Relaxed structures from a DFT study of cyclo[CCHCHCHCH] adsorbed on Si-terminated NiSi2(111)

They can include metastable forms and reference structures, such as a clean host or a free molecule. Learned potentials proposed many of the starting structures, and made any amorphous part.

A slab (C5H4Ni36Si72), relaxed in rev-vdW-DF2 with the first 54 atoms held:
117
Lattice="11.5344 0 0 -5.7672 9.9891 0 0 0 27.5" pbc="T T F"
Si 0 2.22 6
Si 3.845 2.22 6
Si 7.69 2.22 6
Si -1.922 5.55 6
Si 1.922 5.55 6
Si 5.767 5.55 6
Si -3.845 8.879 6
Si 0 8.879 6
Si 3.845 8.879 6
Ni 1.922 1.11 6.785
Ni 5.767 1.11 6.785
Ni 9.612 1.11 6.785
Ni 0 4.44 6.785
Ni 3.845 4.44 6.785
Ni 7.69 4.44 6.785
Ni -1.922 7.769 6.785
Ni 1.922 7.769 6.785
Ni 5.767 7.769 6.785
Si 0 0 7.57
Si 3.845 0 7.57
Si 7.69 0 7.57
Si -1.922 3.33 7.57
Si 1.922 3.33 7.57
Si 5.767 3.33 7.57
Si -3.845 6.659 7.57
Si 0 6.659 7.57
Si 3.845 6.659 7.57
Si 1.922 1.11 9.139
Si 5.767 1.11 9.139
Si 9.612 1.11 9.139
Si 0 4.44 9.139
Si 3.845 4.44 9.139
Si 7.69 4.44 9.139
Si -1.922 7.769 9.139
Si 1.922 7.769 9.139
Si 5.767 7.769 9.139
Ni 0 0 9.924
Ni 3.845 0 9.924
Ni 7.69 0 9.924
Ni -1.922 3.33 9.924
Ni 1.922 3.33 9.924
Ni 5.767 3.33 9.924
Ni -3.845 6.659 9.924
Ni 0 6.659 9.924
Ni 3.845 6.659 9.924
Si 0 2.22 10.709
Si 3.845 2.22 10.709
Si 7.69 2.22 10.709
Si -1.922 5.55 10.709
Si 1.922 5.55 10.709
Si 5.767 5.55 10.709
Si -3.845 8.879 10.709
Si 0 8.879 10.709
Si 3.845 8.879 10.709
Si -1.886 3.318 12.281
Si 1.958 3.315 12.287
Si 5.783 3.312 12.267
Si -3.813 6.644 12.274
Si 0.036 6.644 12.273
Si 3.868 6.63 12.267
Si -5.729 9.973 12.281
Si -1.888 9.973 12.275
Si 1.951 9.972 12.271
Ni 7.7 2.215 13.039
Ni 3.876 8.835 13.04
Ni 0.046 2.208 13.075
Ni 3.881 2.195 13.087
Ni -1.884 5.542 13.053
Ni 1.954 5.536 13.085
Ni 5.79 5.526 13.051
Ni -3.802 8.859 13.056
Ni 0.037 8.862 13.056
Si 9.636 1.085 13.739
Si 7.722 4.427 13.825
Si 5.805 7.745 13.827
Si 1.96 1.083 13.876
Si 5.807 1.086 13.881
Si 0.032 4.426 13.874
Si 3.876 4.417 13.877
Si -1.877 7.756 13.858
Si 1.957 7.754 13.882
Si 7.738 2.206 15.409
Si 5.812 5.515 15.432
Si -1.861 5.552 15.438
Si -3.761 8.842 15.443
Si 0.047 8.846 15.438
Si 3.91 8.836 15.409
Si 0.086 2.208 15.486
Si 3.925 2.185 15.484
Si 1.987 5.545 15.48
Ni 9.677 1.087 15.97
Ni 7.748 4.429 16.108
Ni 5.84 7.734 16.111
Ni 1.996 1.067 16.187
Ni 5.877 1.067 16.206
Ni 0.053 4.434 16.184
Ni 3.899 4.409 16.185
Ni -1.856 7.747 16.172
Ni 1.995 7.793 16.207
Si -1.889 3.294 16.882
Si 1.97 3.298 16.939
Si 5.848 3.311 16.925
Si -3.795 6.628 16.881
Si 3.922 6.649 16.923
Si 0.067 6.654 16.908
Si -5.731 9.945 16.887
Si -1.842 9.963 16.914
Si 7.823 0.017 17.04
C 9.249 0.845 17.983
C 10.469 0.147 18.563
C 9.251 2.252 18.559
H 8.278 2.661 18.882
H 4.57 9.092 18.892
C -0.52 1.089 19.562
C -1.199 2.259 19.561
H 0.341 0.858 20.19
H -0.971 3.123 20.186

A slab (C5H4Ni36Si72), relaxed in rev-vdW-DF2 with the first 54 atoms held:
117
Lattice="11.5344 0 0 -5.7672 9.9891 0 0 0 27.5" pbc="T T F"
Si 0 2.22 6
Si 3.845 2.22 6
Si 7.69 2.22 6
Si -1.922 5.55 6
Si 1.922 5.55 6
Si 5.767 5.55 6
Si -3.845 8.879 6
Si 0 8.879 6
Si 3.845 8.879 6
Ni 1.922 1.11 6.785
Ni 5.767 1.11 6.785
Ni 9.612 1.11 6.785
Ni 0 4.44 6.785
Ni 3.845 4.44 6.785
Ni 7.69 4.44 6.785
Ni -1.922 7.769 6.785
Ni 1.922 7.769 6.785
Ni 5.767 7.769 6.785
Si 0 0 7.57
Si 3.845 0 7.57
Si 7.69 0 7.57
Si -1.922 3.33 7.57
Si 1.922 3.33 7.57
Si 5.767 3.33 7.57
Si -3.845 6.659 7.57
Si 0 6.659 7.57
Si 3.845 6.659 7.57
Si 1.922 1.11 9.139
Si 5.767 1.11 9.139
Si 9.612 1.11 9.139
Si 0 4.44 9.139
Si 3.845 4.44 9.139
Si 7.69 4.44 9.139
Si -1.922 7.769 9.139
Si 1.922 7.769 9.139
Si 5.767 7.769 9.139
Ni 0 0 9.924
Ni 3.845 0 9.924
Ni 7.69 0 9.924
Ni -1.922 3.33 9.924
Ni 1.922 3.33 9.924
Ni 5.767 3.33 9.924
Ni -3.845 6.659 9.924
Ni 0 6.659 9.924
Ni 3.845 6.659 9.924
Si 0 2.22 10.709
Si 3.845 2.22 10.709
Si 7.69 2.22 10.709
Si -1.922 5.55 10.709
Si 1.922 5.55 10.709
Si 5.767 5.55 10.709
Si -3.845 8.879 10.709
Si 0 8.879 10.709
Si 3.845 8.879 10.709
Si -1.889 3.31 12.269
Si 1.958 3.31 12.28
Si 5.802 3.307 12.281
Si -3.827 6.645 12.274
Si 0.045 6.642 12.274
Si 3.877 6.635 12.277
Si -5.749 9.971 12.27
Si -1.885 9.976 12.279
Si 1.982 9.961 12.272
Ni -1.889 5.528 13.047
Ni -3.835 8.875 13.037
Ni 0.07 8.868 13.042
Ni 0.025 2.203 13.057
Ni 3.881 2.198 13.068
Ni 7.739 2.188 13.05
Ni 1.955 5.528 13.067
Ni 5.798 5.529 13.059
Ni 3.897 8.835 13.112
Si -1.885 7.767 13.716
Si 0.033 4.421 13.847
Si 7.724 4.412 13.824
Si 1.948 1.095 13.852
Si 5.818 1.091 13.854
Si 9.655 1.077 13.872
Si 3.883 4.422 13.868
Si 1.963 7.736 13.902
Si 5.831 7.727 13.928
Si 0.038 2.2 15.439
Si 7.765 2.179 15.432
Si -1.877 5.559 15.425
Si -3.808 8.877 15.441
Si 0.1 8.867 15.441
Si 3.907 2.183 15.457
Si 1.981 5.509 15.472
Si 5.822 5.504 15.467
Si 3.928 8.794 15.507
Ni -1.858 7.846 15.925
Ni 0.03 4.427 16.146
Ni 7.745 4.398 16.1
Ni 9.679 1.043 16.183
Ni 1.95 1.113 16.159
Ni 5.852 1.095 16.162
Ni 3.896 4.396 16.173
Ni 1.972 7.702 16.231
Ni 5.896 7.686 16.268
Si -1.867 3.305 16.874
Si 1.951 3.319 16.89
Si 5.848 3.312 16.892
Si -0.079 6.64 16.95
Si 3.92 6.607 16.944
Si -5.686 9.934 16.905
Si 1.971 9.94 16.899
Si -1.874 9.966 16.861
Si -3.544 6.601 17.036
C -2.415 6.258 18.533
C -1.023 6.821 18.717
H -0.958 7.914 18.847
C -2.509 5.182 19.397
H 8.16 4.524 19.482
C -0.415 6.01 19.788
C -1.295 5.036 20.164
H 0.589 6.172 20.178
H -1.117 4.258 20.906
